Relaxed structures: P63/mmc BaAgSb(0001) on R3m InSe(0001)

6 cells of BaAgSb(0001) on 8 of InSe(0001), with [01-10] along [1-210]; the film is strained by −4.1% and −4.1% in the plane and +4.0% along its normal. The learned potential PET-MAD placed the film on the substrate, for up to three pairs of terminations. DFT then relaxed up to 6 Å on each side of the interface, with the rest of the substrate held and the rest of the film rigid, and the same atoms of each slab alone.

The interface (30 Ag, 30 Ba, 48 In, 30 Sb and 48 Se atoms), relaxed in r2SCAN+rVV10:
186
Lattice="8.044 0 0 0 13.9326 0 0 0 61.44" pbc="T T F"
Se 0.005 0.006 6.574
Se 4.027 0.006 6.574
Se 2.016 3.489 6.574
Se 6.038 3.489 6.574
Se 0.005 6.972 6.574
Se 4.027 6.972 6.574
Se 2.016 10.455 6.574
Se 6.038 10.455 6.574
In 0.005 2.328 7.847
In 4.027 2.328 7.847
In 2.016 5.812 7.847
In 6.038 5.812 7.847
In 0.005 9.295 7.847
In 4.027 9.295 7.847
In 2.016 12.778 7.847
In 6.038 12.778 7.847
In 0 2.322 10.642
In 4.022 2.322 10.642
In 2.011 5.805 10.642
In 6.033 5.805 10.642
In 0 9.288 10.642
In 4.022 9.288 10.642
In 2.011 12.772 10.642
In 6.033 12.772 10.642
Se 0 0 11.913
Se 4.022 0 11.913
Se 2.011 3.483 11.913
Se 6.033 3.483 11.913
Se 0 6.966 11.913
Se 4.022 6.966 11.913
Se 2.011 10.45 11.913
Se 6.033 10.45 11.913
Se 0 2.322 15.017
Se 4.022 2.322 15.017
Se 2.011 5.805 15.017
Se 6.033 5.805 15.017
Se 0 9.288 15.017
Se 4.022 9.288 15.017
Se 2.011 12.772 15.017
Se 6.033 12.772 15.017
In 2.011 1.161 16.287
In 6.033 1.161 16.287
In 0 4.644 16.287
In 4.022 4.644 16.287
In 2.011 8.127 16.287
In 6.033 8.127 16.287
In 0 11.611 16.287
In 4.022 11.611 16.287
In 2.011 1.161 19.075
In 6.033 1.161 19.075
In 0 4.644 19.075
In 4.022 4.644 19.075
In 2.011 8.127 19.075
In 6.033 8.127 19.075
In 0 11.611 19.075
In 4.022 11.611 19.075
Se 0 2.322 20.345
Se 4.022 2.322 20.345
Se 2.011 5.805 20.345
Se 6.033 5.805 20.345
Se 0 9.288 20.345
Se 4.022 9.288 20.345
Se 2.011 12.772 20.345
Se 6.033 12.772 20.345
Se 2.011 1.161 23.449
Se 6.033 1.161 23.449
Se 0 4.644 23.449
Se 4.022 4.644 23.449
Se 2.011 8.127 23.449
Se 6.033 8.127 23.449
Se 0 11.611 23.449
Se 4.022 11.611 23.449
In 4.028 0.034 24.689
In 6.032 3.435 24.715
In 2.01 3.455 24.658
In 4.026 6.965 24.67
In 8.033 6.964 24.699
In 1.985 10.472 24.666
In 6.056 10.475 24.736
In 0.083 0.029 24.909
In 1.763 3.404 27.412
In 3.967 6.938 27.441
In 1.822 10.517 27.449
In 3.742 0.073 27.465
In 7.853 6.945 27.502
In 6.996 13.441 27.473
In 5.907 3.316 27.557
In 5.976 10.477 27.559
Se 1.401 1.016 28.429
Se 3.835 4.586 28.675
Se 1.93 8.069 28.721
Se 7.903 4.632 28.818
Se 5.878 8.075 28.85
Se 3.857 11.628 28.765
Se 5.439 1.296 29.149
Se 8.018 11.3 29.104
Ba 2.224 5.755 31.285
Ba 2.275 10.303 31.337
Ba 2.597 1.078 31.355
Ag 7.569 1.063 33.374
Ag 7.528 5.687 33.432
Ag 7.542 10.377 33.437
Sb 0.897 3.378 33.486
Sb 0.909 12.689 33.509
Sb 0.84 8.026 33.58
Ag 3.585 3.388 33.674
Sb 4.896 5.722 33.667
Ag 3.532 8.031 33.656
Sb 4.912 10.339 33.716
Ag 3.597 12.678 33.682
Sb 4.964 1.068 33.873
Ba 2.186 1.067 36.012
Ba 6.301 3.413 35.988
Ba 2.198 5.702 36.005
Ba 6.262 8.028 35.987
Ba 2.196 10.361 36.01
Ba 6.306 12.657 35.996
Ag 4.903 1.067 38.41
Sb 7.584 1.067 38.41
Ag 0.881 3.389 38.41
Sb 3.562 3.389 38.41
Ag 4.903 5.711 38.41
Sb 7.584 5.711 38.41
Ag 0.881 8.033 38.41
Sb 3.562 8.033 38.41
Ag 4.903 10.355 38.41
Sb 7.584 10.355 38.41
Ag 0.881 12.677 38.41
Sb 3.562 12.677 38.41
Ba 2.222 1.067 40.803
Ba 6.244 3.389 40.803
Ba 2.222 5.711 40.803
Ba 6.244 8.033 40.803
Ba 2.222 10.355 40.803
Ba 6.244 12.677 40.803
Sb 4.903 1.067 43.197
Ag 7.584 1.067 43.197
Sb 0.881 3.389 43.197
Ag 3.562 3.389 43.197
Sb 4.903 5.711 43.197
Ag 7.584 5.711 43.197
Sb 0.881 8.033 43.197
Ag 3.562 8.033 43.197
Sb 4.903 10.355 43.197
Ag 7.584 10.355 43.197
Sb 0.881 12.677 43.197
Ag 3.562 12.677 43.197
Ba 2.222 1.067 45.59
Ba 6.244 3.389 45.59
Ba 2.222 5.711 45.59
Ba 6.244 8.033 45.59
Ba 2.222 10.355 45.59
Ba 6.244 12.677 45.59
Ag 4.903 1.067 47.983
Sb 7.584 1.067 47.983
Ag 0.881 3.389 47.983
Sb 3.562 3.389 47.983
Ag 4.903 5.711 47.983
Sb 7.584 5.711 47.983
Ag 0.881 8.033 47.983
Sb 3.562 8.033 47.983
Ag 4.903 10.355 47.983
Sb 7.584 10.355 47.983
Ag 0.881 12.677 47.983
Sb 3.562 12.677 47.983
Ba 2.28 1.065 50.378
Ba 6.192 3.388 50.365
Ba 2.28 5.71 50.378
Ba 6.192 8.032 50.365
Ba 2.28 10.354 50.378
Ba 6.192 12.676 50.365
Sb 0.889 3.391 52.548
Sb 0.889 8.035 52.548
Sb 0.889 12.68 52.548
Ag 7.614 1.069 52.606
Ag 7.614 5.713 52.606
Ag 7.614 10.357 52.606
Ag 3.513 3.379 52.926
Ag 3.513 8.024 52.926
Ag 3.513 12.668 52.926
Sb 4.891 1.06 52.984
Sb 4.891 5.704 52.984
Sb 4.891 10.349 52.984
Ba 6.465 3.386 54.808
Ba 6.465 8.03 54.808
Ba 6.465 12.674 54.808

The strained slab of P63/mmc BaAgSb(0001) alone (30 Ag, 30 Ba and 30 Sb atoms), relaxed in r2SCAN+rVV10:
90
Lattice="8.044 0 0 0 13.9326 0 0 0 38.4" pbc="T T F"
Ba 2.401 1.071 7.633
Ba 2.401 5.715 7.633
Ba 2.401 10.359 7.633
Sb 0.825 3.393 9.405
Sb 0.825 8.037 9.405
Sb 0.825 12.681 9.405
Ag 7.518 1.07 9.475
Ag 7.518 5.714 9.475
Ag 7.518 10.358 9.475
Sb 4.893 1.073 9.835
Ag 3.557 3.395 9.779
Sb 4.893 5.717 9.835
Ag 3.557 8.039 9.779
Sb 4.893 10.361 9.835
Ag 3.557 12.684 9.779
Ba 2.152 1.072 12.042
Ba 6.267 3.395 12.021
Ba 2.152 5.717 12.042
Ba 6.267 8.039 12.021
Ba 2.152 10.361 12.042
Ba 6.267 12.684 12.021
Ag 4.875 1.073 14.414
Sb 7.556 1.073 14.414
Ag 0.853 3.395 14.414
Sb 3.534 3.395 14.414
Ag 4.875 5.718 14.414
Sb 7.556 5.718 14.414
Ag 0.853 8.04 14.414
Sb 3.534 8.04 14.414
Ag 4.875 10.362 14.414
Sb 7.556 10.362 14.414
Ag 0.853 12.684 14.414
Sb 3.534 12.684 14.414
Ba 2.194 1.073 16.807
Ba 6.216 3.395 16.807
Ba 2.194 5.718 16.807
Ba 6.216 8.04 16.807
Ba 2.194 10.362 16.807
Ba 6.216 12.684 16.807
Sb 4.875 1.073 19.2
Ag 7.556 1.073 19.2
Sb 0.853 3.395 19.2
Ag 3.534 3.395 19.2
Sb 4.875 5.718 19.2
Ag 7.556 5.718 19.2
Sb 0.853 8.04 19.2
Ag 3.534 8.04 19.2
Sb 4.875 10.362 19.2
Ag 7.556 10.362 19.2
Sb 0.853 12.684 19.2
Ag 3.534 12.684 19.2
Ba 2.194 1.073 21.593
Ba 6.216 3.395 21.593
Ba 2.194 5.718 21.593
Ba 6.216 8.04 21.593
Ba 2.194 10.362 21.593
Ba 6.216 12.684 21.593
Ag 4.875 1.073 23.986
Sb 7.556 1.073 23.986
Ag 0.853 3.395 23.986
Sb 3.534 3.395 23.986
Ag 4.875 5.718 23.986
Sb 7.556 5.718 23.986
Ag 0.853 8.04 23.986
Sb 3.534 8.04 23.986
Ag 4.875 10.362 23.986
Sb 7.556 10.362 23.986
Ag 0.853 12.684 23.986
Sb 3.534 12.684 23.986
Ba 2.252 1.072 26.382
Ba 6.164 3.394 26.369
Ba 2.252 5.716 26.382
Ba 6.164 8.038 26.369
Ba 2.252 10.36 26.382
Ba 6.164 12.682 26.369
Ag 7.586 1.075 28.61
Sb 0.861 3.398 28.551
Ag 7.586 5.719 28.61
Sb 0.861 8.042 28.551
Ag 7.586 10.363 28.61
Sb 0.861 12.686 28.551
Ag 3.485 3.386 28.93
Ag 3.485 8.03 28.93
Ag 3.485 12.674 28.93
Sb 4.863 1.067 28.987
Sb 4.863 5.711 28.987
Sb 4.863 10.355 28.987
Ba 6.437 3.393 30.812
Ba 6.437 8.037 30.812
Ba 6.437 12.681 30.812
